Relaxed crystal structures

Pa2O4F (R-3m), relaxed in r2SCAN:
{"group": "R-3m", "cell": {"a": 3.825, "c": 23.381}, "sites": [["Pa", "6c", 0, 0, 0.0983], ["O", "6c", 0, 0, 0.1988], ["O", "6c", 0, 0, 0.4084], ["F", "3a", 0, 0, 0]]}

Ba2CuPaO6 (Fm-3m), relaxed in r2SCAN:
{"group": "Fm-3m", "cell": {"a": 8.351}, "sites": [["Ba", "8c", 0.25, 0.25, 0.25], ["Pa", "4a", 0, 0, 0], ["Cu", "4b", 0.5, 0.5, 0.5], ["O", "24e", 0.2575, 0, 0]]}

K2BiPaO6 (Fm-3m), relaxed in r2SCAN:
{"group": "Fm-3m", "cell": {"a": 8.524}, "sites": [["K", "8c", 0.25, 0.25, 0.25], ["Pa", "4a", 0, 0, 0], ["Bi", "4b", 0.5, 0.5, 0.5], ["O", "24e", 0.2528, 0, 0]]}

K2BiPaO6 (Fm-3m), relaxed in PBEsol:
{"group": "Fm-3m", "cell": {"a": 8.513}, "sites": [["K", "8c", 0.25, 0.25, 0.25], ["Pa", "4a", 0, 0, 0], ["Bi", "4b", 0.5, 0.5, 0.5], ["O", "24e", 0.2516, 0, 0]]}

AuPaO4 (I4/mcm), relaxed in r2SCAN:
{"group": "I4/mcm", "cell": {"a": 5.427, "c": 10.421}, "sites": [["Pa", "4a", 0, 0, 0.25], ["Au", "4d", 0, 0.5, 0], ["O", "16l", 0.1809, 0.6809, 0.1383]]}

CsPaTeO6 (Imma), relaxed in r2SCAN:
{"group": "Imma", "cell": {"a": 7.379, "b": 7.931, "c": 10.92}, "sites": [["Cs", "4e", 0, 0.25, 0.6148], ["Pa", "4a", 0, 0, 0], ["Te", "4c", 0.25, 0.25, 0.25], ["O", "4e", 0, 0.25, 0.9265], ["O", "4e", 0, 0.25, 0.3078], ["O", "16j", 0.2048, 0.0792, 0.1312]]}

K2BiPaO6 (P23), relaxed in r2SCAN:
{"group": "P23", "cell": {"a": 10.284}, "sites": [["K", "4e", 0.2597, 0.2597, 0.2597], ["K", "4e", 0.8412, 0.8412, 0.8412], ["K", "4e", 0.659, 0.659, 0.659], ["Pa", "6g", 0.1664, 0, 0.5], ["Bi", "6h", 0.3405, 0.5, 0], ["O", "6f", 0.371, 0, 0], ["O", "6i", 0.1356, 0.5, 0.5], ["O", "12j", 0.1597, 0.2139, 0.5038], ["O", "12j", 0.2945, -0.0003, 0.3332]]}

K2BiPaO6 (P4/mmm), relaxed in r2SCAN:
{"group": "P4/mmm", "cell": {"a": 4.281, "c": 8.518}, "sites": [["K", "2h", 0.5, 0.5, 0.2687], ["Pa", "1a", 0, 0, 0], ["Bi", "1b", 0, 0, 0.5], ["O", "2f", 0, 0.5, 0], ["O", "2e", 0, 0.5, 0.5], ["O", "2g", 0, 0, 0.255]]}
